Relaxed crystal structures

Mg7Zn56GeO64 (Cm), relaxed in r2SCAN:
{"group": "Cm", "cell": {"a": 20.86, "b": 12.968, "c": 15.327, "beta": 132.88}, "sites": [["Mg", "2a", 0.0002, 0, 0.0002], ["Mg", "2a", 0.0001, 0, 0.5005], ["Mg", "2a", 0.5, 0, 0], ["Mg", "4b", 0.2496, 0.2495, 0.4997], ["Mg", "4b", 0.2502, 0.2496, 0.9997], ["Zn", "2a", 0.0407, 0, 0.3326], ["Zn", "2a", 0.0408, 0, 0.8328], ["Zn", "2a", 0.2489, 0, 0.0004], ["Zn", "2a", 0.2486, 0, 0.5007], ["Zn", "2a", 0.2874, 0, 0.3283], ["Zn", "2a", 0.2911, 0, 0.8339], ["Zn", "2a", 0.5409, 0, 0.8338], ["Zn", "2a", 0.5449, 0, 0.333], ["Zn", "2a", 0.7503, 0, 0.0021], ["Zn", "2a", 0.7513, 0, 0.5007], ["Zn", "2a", 0.791, 0, 0.3334], ["Zn", "2a", 0.7923, 0, 0.835], ["Zn", "4b", 0.0414, 0.2493, 0.3333], ["Zn", "4b", 0.0412, 0.2496, 0.8347], ["Zn", "4b", 0.1243, 0.1254, 0.7501], ["Zn", "4b", 0.1243, 0.1255, 0.2493], ["Zn", "4b", 0.1245, 0.3742, 0.249], ["Zn", "4b", 0.1262, 0.3751, 0.7545], ["Zn", "4b", 0.1653, 0.1262, 0.0825], ["Zn", "4b", 0.1661, 0.1255, 0.584], ["Zn", "4b", 0.1659, 0.3741, 0.0833], ["Zn", "4b", 0.1694, 0.3745, 0.5834], ["Zn", "4b", 0.2898, 0.2507, 0.3321], ["Zn", "4b", 0.2915, 0.2495, 0.8329], ["Zn", "4b", 0.3729, 0.1282, 0.248], ["Zn", "4b", 0.3743, 0.3764, 0.249], ["Zn", "4b", 0.3746, 0.1242, 0.75], ["Zn", "4b", 0.375, 0.3755, 0.7502], ["Zn", "4b", 0.4159, 0.1239, 0.0828], ["Zn", "4b", 0.4163, 0.1279, 0.5862], ["Zn", "4b", 0.4161, 0.3759, 0.0834], ["Zn", "4b", 0.4158, 0.3763, 0.5838], ["Zn", "4b", 0.4969, 0.2531, 0.4976], ["Zn", "4b", 0.4996, 0.25, 0.001], ["Ge", "2a", 0.4994, 0, 0.4999], ["O", "2a", 0.1539, 0, 0.0003], ["O", "2a", 0.1536, 0, 0.5003], ["O", "2a", 0.1959, 0, 0.8335], ["O", "2a", 0.197, 0, 0.3345], ["O", "2a", 0.4054, 0, 0.9997], ["O", "2a", 0.4128, 0, 0.5], ["O", "2a", 0.4464, 0, 0.834], ["O", "2a", 0.4515, 0, 0.3479], ["O", "2a", 0.6542, 0, 0.0002], ["O", "2a", 0.6548, 0, 0.5002], ["O", "2a", 0.6955, 0, 0.3329], ["O", "2a", 0.6965, 0, 0.8337], ["O", "2a", 0.9052, 0, 0.5], ["O", "2a", 0.9058, 0, 0.0003], ["O", "2a", 0.9463, 0, 0.8341], ["O", "2a", 0.9466, 0, 0.3346], ["O", "4b", 0.0293, 0.1253, 0.75], ["O", "4b", 0.0291, 0.375, 0.2501], ["O", "4b", 0.0297, 0.1248, 0.25], ["O", "4b", 0.0297, 0.3751, 0.7499], ["O", "4b", 0.0652, 0.3858, 0.5759], ["O", "4b", 0.0705, 0.126, 0.583], ["O", "4b", 0.0709, 0.1247, 0.083], ["O", "4b", 0.0707, 0.3753, 0.0827], ["O", "4b", 0.155, 0.2501, 0.5003], ["O", "4b", 0.1559, 0.2501, 0.9999], ["O", "4b", 0.1961, 0.2499, 0.334], ["O", "4b", 0.196, 0.2505, 0.8326], ["O", "4b", 0.279, 0.3752, 0.7498], ["O", "4b", 0.2799, 0.1249, 0.2503], ["O", "4b", 0.2795, 0.1246, 0.7498], ["O", "4b", 0.2797, 0.375, 0.25], ["O", "4b", 0.3205, 0.3739, 0.583], ["O", "4b", 0.3214, 0.1246, 0.0841], ["O", "4b", 0.3209, 0.1247, 0.5825], ["O", "4b", 0.3208, 0.3743, 0.0827], ["O", "4b", 0.4039, 0.25, 0.0002], ["O", "4b", 0.4038, 0.2496, 0.4999], ["O", "4b", 0.4464, 0.25, 0.3336], ["O", "4b", 0.4459, 0.2498, 0.8335]]}

Mg7CdZn56O64 (Cm), relaxed in r2SCAN:
{"group": "Cm", "cell": {"a": 20.833, "b": 12.976, "c": 15.323, "beta": 132.83}, "sites": [["Mg", "2a", 0, 0, 0], ["Mg", "2a", 0.0004, 0, 0.5005], ["Mg", "2a", 0.5005, 0, 0.5005], ["Mg", "4b", 0.2504, 0.2503, 0.5007], ["Mg", "4b", 0.2501, 0.2502, 0.9998], ["Cd", "2a", 0.5002, 0, 0.0001], ["Zn", "2a", 0.0424, 0, 0.3335], ["Zn", "2a", 0.042, 0, 0.8336], ["Zn", "2a", 0.2509, 0, 0.0015], ["Zn", "2a", 0.2505, 0, 0.5013], ["Zn", "2a", 0.2877, 0, 0.8309], ["Zn", "2a", 0.2915, 0, 0.3347], ["Zn", "2a", 0.5412, 0, 0.3332], ["Zn", "2a", 0.543, 0, 0.831], ["Zn", "2a", 0.75, 0, 0.0013], ["Zn", "2a", 0.7504, 0, 0.5017], ["Zn", "2a", 0.7915, 0, 0.8342], ["Zn", "2a", 0.7919, 0, 0.3344], ["Zn", "4b", 0.0003, 0.2501, 0.5014], ["Zn", "4b", 0.0413, 0.2502, 0.8342], ["Zn", "4b", 0.0419, 0.2498, 0.3347], ["Zn", "4b", 0.1241, 0.1263, 0.7496], ["Zn", "4b", 0.1256, 0.1256, 0.2502], ["Zn", "4b", 0.1258, 0.3738, 0.7497], ["Zn", "4b", 0.1269, 0.373, 0.2541], ["Zn", "4b", 0.1661, 0.1258, 0.5835], ["Zn", "4b", 0.1667, 0.1255, 0.0838], ["Zn", "4b", 0.1666, 0.3743, 0.5839], ["Zn", "4b", 0.1693, 0.3727, 0.0853], ["Zn", "4b", 0.2918, 0.2501, 0.3336], ["Zn", "4b", 0.2918, 0.2497, 0.8332], ["Zn", "4b", 0.3732, 0.1262, 0.7467], ["Zn", "4b", 0.3749, 0.1244, 0.251], ["Zn", "4b", 0.3752, 0.3761, 0.75], ["Zn", "4b", 0.3764, 0.3757, 0.2509], ["Zn", "4b", 0.4156, 0.1265, 0.0859], ["Zn", "4b", 0.4165, 0.3763, 0.0842], ["Zn", "4b", 0.4162, 0.3758, 0.5836], ["Zn", "4b", 0.4165, 0.1243, 0.5837], ["Zn", "4b", 0.4998, 0.2536, 0.0011], ["O", "2a", 0.1547, 0, 0.0005], ["O", "2a", 0.1548, 0, 0.5011], ["O", "2a", 0.1937, 0, 0.8325], ["O", "2a", 0.1963, 0, 0.3341], ["O", "2a", 0.3958, 0, 0.0002], ["O", "2a", 0.4059, 0, 0.5005], ["O", "2a", 0.4423, 0, 0.818], ["O", "2a", 0.4469, 0, 0.3346], ["O", "2a", 0.6538, 0, 0.0008], ["O", "2a", 0.6544, 0, 0.5005], ["O", "2a", 0.6963, 0, 0.8341], ["O", "2a", 0.6967, 0, 0.3343], ["O", "2a", 0.9054, 0, 0.0002], ["O", "2a", 0.9058, 0, 0.5006], ["O", "2a", 0.947, 0, 0.8344], ["O", "2a", 0.948, 0, 0.335], ["O", "4b", 0.0292, 0.1254, 0.7502], ["O", "4b", 0.0301, 0.1254, 0.2504], ["O", "4b", 0.0302, 0.3748, 0.2509], ["O", "4b", 0.0306, 0.3736, 0.7497], ["O", "4b", 0.0711, 0.1247, 0.5834], ["O", "4b", 0.0713, 0.3755, 0.5831], ["O", "4b", 0.0717, 0.1226, 0.0839], ["O", "4b", 0.0785, 0.3632, 0.0917], ["O", "4b", 0.1556, 0.2492, 0.9994], ["O", "4b", 0.1558, 0.2501, 0.5007], ["O", "4b", 0.1973, 0.2496, 0.8343], ["O", "4b", 0.1982, 0.2487, 0.3364], ["O", "4b", 0.2797, 0.1248, 0.2509], ["O", "4b", 0.2798, 0.1247, 0.7502], ["O", "4b", 0.2801, 0.3752, 0.7506], ["O", "4b", 0.2819, 0.3753, 0.2521], ["O", "4b", 0.3202, 0.1262, 0.0844], ["O", "4b", 0.3204, 0.126, 0.5811], ["O", "4b", 0.321, 0.3748, 0.0834], ["O", "4b", 0.3211, 0.3748, 0.5835], ["O", "4b", 0.4044, 0.2503, 0.0009], ["O", "4b", 0.4048, 0.2502, 0.5008], ["O", "4b", 0.446, 0.25, 0.834], ["O", "4b", 0.4468, 0.2498, 0.3343]]}

BaMg7Zn56O64 (Cm), relaxed in r2SCAN:
{"group": "Cm", "cell": {"a": 20.878, "b": 13, "c": 15.354, "beta": 132.81}, "sites": [["Ba", "2a", 0, 0, 0], ["Mg", "2a", 0.0019, 0, 0.4975], ["Mg", "2a", 0.502, 0, 0.4973], ["Mg", "2a", 0.5021, 0, 0.9991], ["Mg", "4b", 0.2508, 0.2511, 0.4968], ["Mg", "4b", 0.2523, 0.2488, 0.9995], ["Zn", "2a", 0.2118, 0, 0.6643], ["Zn", "2a", 0.2191, 0, 0.1716], ["Zn", "2a", 0.2496, 0, 0.9968], ["Zn", "2a", 0.2519, 0, 0.4971], ["Zn", "2a", 0.4578, 0, 0.6627], ["Zn", "2a", 0.459, 0, 0.1638], ["Zn", "2a", 0.71, 0, 0.6652], ["Zn", "2a", 0.7105, 0, 0.1636], ["Zn", "2a", 0.7511, 0, 0.4968], ["Zn", "2a", 0.7535, 0, 0.9965], ["Zn", "2a", 0.9553, 0, 0.1709], ["Zn", "2a", 0.9599, 0, 0.6636], ["Zn", "4b", 0.0003, 0.2581, 0.9947], ["Zn", "4b", 0.0013, 0.2501, 0.4967], ["Zn", "4b", 0.0843, 0.1256, 0.4142], ["Zn", "4b", 0.0849, 0.3746, 0.4139], ["Zn", "4b", 0.0858, 0.3753, 0.9146], ["Zn", "4b", 0.0868, 0.1301, 0.9103], ["Zn", "4b", 0.1233, 0.3754, 0.7447], ["Zn", "4b", 0.1272, 0.376, 0.2477], ["Zn", "4b", 0.1283, 0.1243, 0.7463], ["Zn", "4b", 0.1323, 0.1269, 0.2576], ["Zn", "4b", 0.2085, 0.2491, 0.1643], ["Zn", "4b", 0.2096, 0.2499, 0.6633], ["Zn", "4b", 0.326, 0.3711, 0.91], ["Zn", "4b", 0.3341, 0.1238, 0.9139], ["Zn", "4b", 0.3355, 0.1246, 0.4149], ["Zn", "4b", 0.3347, 0.3756, 0.4152], ["Zn", "4b", 0.3735, 0.37, 0.7403], ["Zn", "4b", 0.3753, 0.3721, 0.2498], ["Zn", "4b", 0.3781, 0.1255, 0.748], ["Zn", "4b", 0.3794, 0.127, 0.2488], ["Zn", "4b", 0.4596, 0.2504, 0.6638], ["Zn", "4b", 0.4611, 0.2511, 0.1644], ["O", "2a", 0.1158, 0, 0.6624], ["O", "2a", 0.1425, 0, 0.202], ["O", "2a", 0.1531, 0, 0.9975], ["O", "2a", 0.1558, 0, 0.4963], ["O", "2a", 0.3637, 0, 0.1636], ["O", "2a", 0.3638, 0, 0.6639], ["O", "2a", 0.407, 0, 0.9981], ["O", "2a", 0.4076, 0, 0.4974], ["O", "2a", 0.6142, 0, 0.6633], ["O", "2a", 0.6148, 0, 0.164], ["O", "2a", 0.6564, 0, 0.4981], ["O", "2a", 0.6574, 0, 0.9978], ["O", "2a", 0.8608, 0, 0.1695], ["O", "2a", 0.8649, 0, 0.6647], ["O", "2a", 0.8803, 0, 0.998], ["O", "2a", 0.907, 0, 0.4972], ["O", "4b", 0.0295, 0.3751, 0.7463], ["O", "4b", 0.0313, 0.375, 0.247], ["O", "4b", 0.0316, 0.1231, 0.2469], ["O", "4b", 0.0323, 0.1246, 0.7438], ["O", "4b", 0.1126, 0.2485, 0.1634], ["O", "4b", 0.1149, 0.2505, 0.6632], ["O", "4b", 0.1565, 0.2501, 0.4969], ["O", "4b", 0.1592, 0.2515, 0.0005], ["O", "4b", 0.2329, 0.3711, 0.9112], ["O", "4b", 0.2392, 0.3751, 0.4143], ["O", "4b", 0.2395, 0.1247, 0.915], ["O", "4b", 0.2441, 0.1274, 0.4212], ["O", "4b", 0.2798, 0.374, 0.2484], ["O", "4b", 0.2822, 0.1257, 0.7481], ["O", "4b", 0.2823, 0.3752, 0.7484], ["O", "4b", 0.2852, 0.1282, 0.2496], ["O", "4b", 0.3624, 0.2468, 0.6586], ["O", "4b", 0.3659, 0.2511, 0.164], ["O", "4b", 0.4053, 0.251, 0.9961], ["O", "4b", 0.4066, 0.2506, 0.4972], ["O", "4b", 0.4878, 0.3487, 0.8961], ["O", "4b", 0.4902, 0.1191, 0.9135], ["O", "4b", 0.4898, 0.3752, 0.4146], ["O", "4b", 0.4909, 0.1244, 0.4153]]}

Mg7HgZn56O64 (Cm), relaxed in r2SCAN:
{"group": "Cm", "cell": {"a": 20.851, "b": 12.979, "c": 15.331, "beta": 132.84}, "sites": [["Mg", "2a", 0, 0, 0], ["Mg", "2a", 0.0003, 0, 0.5007], ["Mg", "2a", 0.5001, 0, 0.0001], ["Mg", "4b", 0.2505, 0.2503, 0.5009], ["Mg", "4b", 0.2497, 0.2497, 0.9998], ["Hg", "2a", 0.4988, 0, 0.501], ["Zn", "2a", 0.2079, 0, 0.1673], ["Zn", "2a", 0.2086, 0, 0.6668], ["Zn", "2a", 0.2488, 0, 0.9988], ["Zn", "2a", 0.2499, 0, 0.4991], ["Zn", "2a", 0.457, 0, 0.6713], ["Zn", "2a", 0.4578, 0, 0.1662], ["Zn", "2a", 0.7093, 0, 0.167], ["Zn", "2a", 0.7129, 0, 0.6693], ["Zn", "2a", 0.7494, 0, 0.9992], ["Zn", "2a", 0.7496, 0, 0.4993], ["Zn", "2a", 0.9567, 0, 0.1658], ["Zn", "2a", 0.9577, 0, 0.6665], ["Zn", "4b", 0.0832, 0.1255, 0.4169], ["Zn", "4b", 0.0829, 0.1256, 0.9167], ["Zn", "4b", 0.0827, 0.3741, 0.9173], ["Zn", "4b", 0.0849, 0.3731, 0.4154], ["Zn", "4b", 0.1236, 0.1244, 0.2492], ["Zn", "4b", 0.1255, 0.1238, 0.7507], ["Zn", "4b", 0.1258, 0.3757, 0.2496], ["Zn", "4b", 0.1268, 0.3732, 0.7543], ["Zn", "4b", 0.2073, 0.2503, 0.1657], ["Zn", "4b", 0.2073, 0.2503, 0.6664], ["Zn", "4b", 0.3289, 0.1276, 0.4139], ["Zn", "4b", 0.3328, 0.1242, 0.9171], ["Zn", "4b", 0.3326, 0.3763, 0.4163], ["Zn", "4b", 0.3329, 0.3757, 0.9168], ["Zn", "4b", 0.3724, 0.1268, 0.2457], ["Zn", "4b", 0.3745, 0.1265, 0.7512], ["Zn", "4b", 0.3758, 0.3743, 0.2505], ["Zn", "4b", 0.3764, 0.3737, 0.751], ["Zn", "4b", 0.4582, 0.2497, 0.167], ["Zn", "4b", 0.4587, 0.2497, 0.6673], ["Zn", "4b", 0.499, 0.2501, 0.9992], ["Zn", "4b", 0.4991, 0.2541, 0.4999], ["O", "2a", 0.1123, 0, 0.1659], ["O", "2a", 0.1128, 0, 0.6662], ["O", "2a", 0.1542, 0, 0.0002], ["O", "2a", 0.1545, 0, 0.5], ["O", "2a", 0.361, 0, 0.6687], ["O", "2a", 0.3625, 0, 0.166], ["O", "2a", 0.3914, 0, 0.5004], ["O", "2a", 0.4054, 0, 0.9999], ["O", "2a", 0.6134, 0, 0.1655], ["O", "2a", 0.6281, 0, 0.6872], ["O", "2a", 0.6541, 0, 0.4999], ["O", "2a", 0.6539, 0, 0.9994], ["O", "2a", 0.8622, 0, 0.1664], ["O", "2a", 0.8627, 0, 0.6667], ["O", "2a", 0.9055, 0, 1], ["O", "2a", 0.9055, 0, 0.5005], ["O", "4b", 0.0288, 0.1249, 0.2496], ["O", "4b", 0.0298, 0.1249, 0.75], ["O", "4b", 0.0302, 0.3753, 0.2483], ["O", "4b", 0.0298, 0.3754, 0.7505], ["O", "4b", 0.1123, 0.2499, 0.6668], ["O", "4b", 0.1127, 0.2497, 0.1661], ["O", "4b", 0.1552, 0.2499, 0.9998], ["O", "4b", 0.1566, 0.2492, 0.5014], ["O", "4b", 0.2352, 0.1266, 0.4157], ["O", "4b", 0.2378, 0.1252, 0.9172], ["O", "4b", 0.238, 0.3747, 0.4171], ["O", "4b", 0.2397, 0.3738, 0.9198], ["O", "4b", 0.2793, 0.1252, 0.2495], ["O", "4b", 0.279, 0.1255, 0.7505], ["O", "4b", 0.28, 0.3746, 0.2501], ["O", "4b", 0.2815, 0.3734, 0.751], ["O", "4b", 0.3618, 0.2513, 0.1639], ["O", "4b", 0.3633, 0.2496, 0.6663], ["O", "4b", 0.4037, 0.2502, 0.4996], ["O", "4b", 0.4042, 0.2498, 0.9998], ["O", "4b", 0.4869, 0.1399, 0.4066], ["O", "4b", 0.4879, 0.1247, 0.9173], ["O", "4b", 0.4881, 0.3777, 0.4167], ["O", "4b", 0.4886, 0.3755, 0.9176]]}

Mg7Zn56SnO64 (Cm), relaxed in r2SCAN:
{"group": "Cm", "cell": {"a": 20.884, "b": 12.978, "c": 15.342, "beta": 132.89}, "sites": [["Mg", "2a", 0, 0, 0], ["Mg", "2a", 0.0001, 0, 0.5003], ["Mg", "2a", 0.4999, 0, 0.0001], ["Mg", "4b", 0.2499, 0.2499, 0], ["Mg", "4b", 0.2504, 0.2502, 0.5011], ["Zn", "2a", 0.2076, 0, 0.1672], ["Zn", "2a", 0.2084, 0, 0.6672], ["Zn", "2a", 0.2485, 0, 0.9985], ["Zn", "2a", 0.2489, 0, 0.4992], ["Zn", "2a", 0.4568, 0, 0.6723], ["Zn", "2a", 0.4575, 0, 0.1658], ["Zn", "2a", 0.7089, 0, 0.167], ["Zn", "2a", 0.7144, 0, 0.6695], ["Zn", "2a", 0.749, 0, 0.9993], ["Zn", "2a", 0.7505, 0, 0.4994], ["Zn", "2a", 0.9567, 0, 0.1657], ["Zn", "2a", 0.9579, 0, 0.6666], ["Zn", "4b", 0.0828, 0.1256, 0.4166], ["Zn", "4b", 0.0829, 0.1257, 0.9168], ["Zn", "4b", 0.0827, 0.374, 0.9176], ["Zn", "4b", 0.0862, 0.3731, 0.4153], ["Zn", "4b", 0.1233, 0.1244, 0.249], ["Zn", "4b", 0.1254, 0.1237, 0.7509], ["Zn", "4b", 0.1264, 0.3728, 0.7542], ["Zn", "4b", 0.1256, 0.3757, 0.2494], ["Zn", "4b", 0.2068, 0.2505, 0.1653], ["Zn", "4b", 0.2074, 0.2502, 0.6667], ["Zn", "4b", 0.3278, 0.1284, 0.4133], ["Zn", "4b", 0.3324, 0.3764, 0.4162], ["Zn", "4b", 0.3327, 0.1242, 0.9171], ["Zn", "4b", 0.3331, 0.3758, 0.917], ["Zn", "4b", 0.3719, 0.1265, 0.2453], ["Zn", "4b", 0.3744, 0.1265, 0.7514], ["Zn", "4b", 0.3752, 0.3744, 0.2503], ["Zn", "4b", 0.3767, 0.3736, 0.7512], ["Zn", "4b", 0.4582, 0.2499, 0.1669], ["Zn", "4b", 0.4585, 0.2497, 0.6675], ["Zn", "4b", 0.4988, 0.2501, 0.9992], ["Zn", "4b", 0.499, 0.2541, 0.5005], ["Sn", "2a", 0.4982, 0, 0.501], ["O", "2a", 0.1123, 0, 0.166], ["O", "2a", 0.1126, 0, 0.666], ["O", "2a", 0.1542, 0, 0.0002], ["O", "2a", 0.1539, 0, 0.5], ["O", "2a", 0.3608, 0, 0.6682], ["O", "2a", 0.3625, 0, 0.1658], ["O", "2a", 0.3955, 0, 0.5003], ["O", "2a", 0.4053, 0, 0.9998], ["O", "2a", 0.6131, 0, 0.1654], ["O", "2a", 0.6217, 0, 0.6765], ["O", "2a", 0.6539, 0, 0.9995], ["O", "2a", 0.655, 0, 0.4999], ["O", "2a", 0.8622, 0, 0.1664], ["O", "2a", 0.8631, 0, 0.6671], ["O", "2a", 0.9056, 0, 0.0001], ["O", "2a", 0.9055, 0, 0.5003], ["O", "4b", 0.0287, 0.1248, 0.2496], ["O", "4b", 0.0298, 0.125, 0.7501], ["O", "4b", 0.03, 0.3753, 0.2484], ["O", "4b", 0.0299, 0.3755, 0.7508], ["O", "4b", 0.1125, 0.2498, 0.6669], ["O", "4b", 0.1125, 0.2496, 0.1661], ["O", "4b", 0.1555, 0.25, 0.9999], ["O", "4b", 0.1563, 0.2493, 0.5012], ["O", "4b", 0.2352, 0.1263, 0.416], ["O", "4b", 0.2379, 0.1254, 0.9173], ["O", "4b", 0.2379, 0.3743, 0.417], ["O", "4b", 0.2391, 0.3743, 0.9187], ["O", "4b", 0.2793, 0.1254, 0.2496], ["O", "4b", 0.2791, 0.1253, 0.7505], ["O", "4b", 0.2798, 0.3747, 0.25], ["O", "4b", 0.2815, 0.3735, 0.751], ["O", "4b", 0.3623, 0.2507, 0.1649], ["O", "4b", 0.3632, 0.2495, 0.6663], ["O", "4b", 0.4036, 0.2502, 0.4995], ["O", "4b", 0.404, 0.2499, 0.9998], ["O", "4b", 0.4879, 0.1247, 0.9173], ["O", "4b", 0.4879, 0.3765, 0.4168], ["O", "4b", 0.4886, 0.1316, 0.4121], ["O", "4b", 0.4887, 0.3754, 0.9178]]}

SrMg7Zn56O64 (Cm), relaxed in r2SCAN:
{"group": "Cm", "cell": {"a": 20.842, "b": 12.998, "c": 15.34, "beta": 132.78}, "sites": [["Sr", "2a", 0, 0, 0], ["Mg", "2a", 0.0023, 0, 0.5011], ["Mg", "2a", 0.5021, 0, 0.5011], ["Mg", "2a", 0.5023, 0, 0.9999], ["Mg", "4b", 0.2515, 0.2503, 0.9997], ["Mg", "4b", 0.2531, 0.2492, 0.5017], ["Zn", "2a", 0.0446, 0, 0.3351], ["Zn", "2a", 0.0471, 0, 0.8305], ["Zn", "2a", 0.2521, 0, 0.0021], ["Zn", "2a", 0.2532, 0, 0.5019], ["Zn", "2a", 0.294, 0, 0.3336], ["Zn", "2a", 0.2938, 0, 0.8345], ["Zn", "2a", 0.5457, 0, 0.3355], ["Zn", "2a", 0.5456, 0, 0.8349], ["Zn", "2a", 0.7525, 0, 0.5016], ["Zn", "2a", 0.7555, 0, 0.0019], ["Zn", "2a", 0.7865, 0, 0.8273], ["Zn", "2a", 0.7928, 0, 0.3343], ["Zn", "4b", 0.0029, 0.2501, 0.502], ["Zn", "4b", 0.0041, 0.2567, 0.0033], ["Zn", "4b", 0.0432, 0.2493, 0.8339], ["Zn", "4b", 0.0444, 0.25, 0.3347], ["Zn", "4b", 0.1253, 0.3732, 0.75], ["Zn", "4b", 0.1265, 0.3746, 0.2507], ["Zn", "4b", 0.1282, 0.1269, 0.7496], ["Zn", "4b", 0.1302, 0.1293, 0.2571], ["Zn", "4b", 0.1688, 0.3755, 0.5838], ["Zn", "4b", 0.1695, 0.1243, 0.5839], ["Zn", "4b", 0.1704, 0.3764, 0.0847], ["Zn", "4b", 0.1746, 0.127, 0.0871], ["Zn", "4b", 0.2947, 0.2501, 0.3352], ["Zn", "4b", 0.2954, 0.2503, 0.8346], ["Zn", "4b", 0.3732, 0.3733, 0.7432], ["Zn", "4b", 0.3763, 0.3757, 0.2522], ["Zn", "4b", 0.3771, 0.124, 0.7508], ["Zn", "4b", 0.3792, 0.1244, 0.2525], ["Zn", "4b", 0.418, 0.3696, 0.0881], ["Zn", "4b", 0.419, 0.1249, 0.0843], ["Zn", "4b", 0.4193, 0.1255, 0.5846], ["Zn", "4b", 0.4198, 0.3744, 0.5843], ["O", "2a", 0.0972, 0, 0.5014], ["O", "2a", 0.1129, 0, 0.0007], ["O", "2a", 0.1396, 0, 0.3341], ["O", "2a", 0.1421, 0, 0.8316], ["O", "2a", 0.3475, 0, 0.0008], ["O", "2a", 0.348, 0, 0.5008], ["O", "2a", 0.3899, 0, 0.3352], ["O", "2a", 0.3896, 0, 0.8348], ["O", "2a", 0.5974, 0, 0.0006], ["O", "2a", 0.5967, 0, 0.5011], ["O", "2a", 0.6402, 0, 0.3347], ["O", "2a", 0.6411, 0, 0.8353], ["O", "2a", 0.8484, 0, 0.502], ["O", "2a", 0.8523, 0, 0.0013], ["O", "2a", 0.8682, 0, 0.8048], ["O", "2a", 0.8889, 0, 0.336], ["O", "4b", 0.0136, 0.3756, 0.5835], ["O", "4b", 0.0144, 0.3798, 0.0849], ["O", "4b", 0.0145, 0.1247, 0.584], ["O", "4b", 0.0164, 0.1465, 0.0989], ["O", "4b", 0.0979, 0.2495, 0.5015], ["O", "4b", 0.0991, 0.25, 0.002], ["O", "4b", 0.1386, 0.2492, 0.8347], ["O", "4b", 0.1414, 0.2528, 0.3391], ["O", "4b", 0.2199, 0.3722, 0.7494], ["O", "4b", 0.2225, 0.125, 0.251], ["O", "4b", 0.2223, 0.3745, 0.2506], ["O", "4b", 0.2238, 0.1255, 0.7506], ["O", "4b", 0.2611, 0.3731, 0.5789], ["O", "4b", 0.2649, 0.125, 0.5843], ["O", "4b", 0.2652, 0.3753, 0.0836], ["O", "4b", 0.2683, 0.1271, 0.086], ["O", "4b", 0.3451, 0.2482, 0.9989], ["O", "4b", 0.3475, 0.2499, 0.5015], ["O", "4b", 0.3895, 0.2496, 0.3351], ["O", "4b", 0.3911, 0.2508, 0.835], ["O", "4b", 0.4724, 0.3752, 0.2543], ["O", "4b", 0.4725, 0.376, 0.751], ["O", "4b", 0.473, 0.1247, 0.7514], ["O", "4b", 0.4738, 0.1248, 0.2517]]}

PbMg7Zn56O64 (Cm), relaxed in r2SCAN:
{"group": "Cm", "cell": {"a": 20.883, "b": 12.985, "c": 15.347, "beta": 132.86}, "sites": [["Pb", "2a", 0, 0, 0], ["Mg", "2a", 0.003, 0, 0.4984], ["Mg", "2a", 0.5029, 0, 0.4982], ["Mg", "2a", 0.5032, 0, 0.9992], ["Mg", "4b", 0.2524, 0.2505, 0.498], ["Mg", "4b", 0.2533, 0.2492, 0.9998], ["Zn", "2a", 0.2124, 0, 0.6652], ["Zn", "2a", 0.2183, 0, 0.1693], ["Zn", "2a", 0.2524, 0, 0.4976], ["Zn", "2a", 0.2526, 0, 0.9977], ["Zn", "2a", 0.4591, 0, 0.6637], ["Zn", "2a", 0.4607, 0, 0.1649], ["Zn", "2a", 0.7108, 0, 0.6659], ["Zn", "2a", 0.7116, 0, 0.1648], ["Zn", "2a", 0.7518, 0, 0.4973], ["Zn", "2a", 0.7537, 0, 0.9974], ["Zn", "2a", 0.9581, 0, 0.171], ["Zn", "2a", 0.9607, 0, 0.6643], ["Zn", "4b", 0.002, 0.2502, 0.4975], ["Zn", "4b", 0.0018, 0.2553, 0.9973], ["Zn", "4b", 0.0855, 0.1258, 0.4155], ["Zn", "4b", 0.0859, 0.3744, 0.4149], ["Zn", "4b", 0.0865, 0.3747, 0.9153], ["Zn", "4b", 0.0886, 0.1278, 0.9128], ["Zn", "4b", 0.1252, 0.3754, 0.7464], ["Zn", "4b", 0.1284, 0.3762, 0.2489], ["Zn", "4b", 0.129, 0.1243, 0.7475], ["Zn", "4b", 0.1308, 0.1267, 0.2546], ["Zn", "4b", 0.21, 0.2494, 0.1651], ["Zn", "4b", 0.2102, 0.2497, 0.6639], ["Zn", "4b", 0.329, 0.3714, 0.9113], ["Zn", "4b", 0.3355, 0.1237, 0.9146], ["Zn", "4b", 0.336, 0.1244, 0.4152], ["Zn", "4b", 0.3357, 0.3757, 0.4157], ["Zn", "4b", 0.3749, 0.3722, 0.743], ["Zn", "4b", 0.3769, 0.3727, 0.2502], ["Zn", "4b", 0.3788, 0.1256, 0.7488], ["Zn", "4b", 0.3801, 0.1266, 0.2495], ["Zn", "4b", 0.4609, 0.2505, 0.6651], ["Zn", "4b", 0.4618, 0.2508, 0.1654], ["O", "2a", 0.1165, 0, 0.6635], ["O", "2a", 0.1355, 0, 0.1903], ["O", "2a", 0.1568, 0, 0.4975], ["O", "2a", 0.157, 0, 0.9983], ["O", "2a", 0.3649, 0, 0.6647], ["O", "2a", 0.3657, 0, 0.1651], ["O", "2a", 0.4085, 0, 0.4982], ["O", "2a", 0.4084, 0, 0.9988], ["O", "2a", 0.6151, 0, 0.6641], ["O", "2a", 0.6158, 0, 0.1646], ["O", "2a", 0.6573, 0, 0.4988], ["O", "2a", 0.6578, 0, 0.9984], ["O", "2a", 0.8628, 0, 0.1688], ["O", "2a", 0.8656, 0, 0.6646], ["O", "2a", 0.8864, 0, 0.9987], ["O", "2a", 0.9082, 0, 0.4982], ["O", "4b", 0.0309, 0.3751, 0.7475], ["O", "4b", 0.0328, 0.1239, 0.2487], ["O", "4b", 0.0333, 0.1246, 0.7458], ["O", "4b", 0.0327, 0.3749, 0.2482], ["O", "4b", 0.1147, 0.2496, 0.1649], ["O", "4b", 0.1156, 0.2504, 0.6642], ["O", "4b", 0.158, 0.2501, 0.498], ["O", "4b", 0.1598, 0.2509, 0.0005], ["O", "4b", 0.2357, 0.3721, 0.9129], ["O", "4b", 0.2409, 0.1252, 0.9155], ["O", "4b", 0.2406, 0.3749, 0.4155], ["O", "4b", 0.2433, 0.1265, 0.4192], ["O", "4b", 0.2815, 0.3743, 0.2491], ["O", "4b", 0.283, 0.1255, 0.7485], ["O", "4b", 0.2826, 0.3748, 0.7484], ["O", "4b", 0.2854, 0.1273, 0.2498], ["O", "4b", 0.3643, 0.2483, 0.6615], ["O", "4b", 0.3666, 0.2508, 0.1647], ["O", "4b", 0.4073, 0.2503, 0.4981], ["O", "4b", 0.4065, 0.2503, 0.9974], ["O", "4b", 0.4903, 0.3576, 0.9029], ["O", "4b", 0.4911, 0.1216, 0.9149], ["O", "4b", 0.4909, 0.3752, 0.4157], ["O", "4b", 0.4918, 0.1245, 0.4161]]}
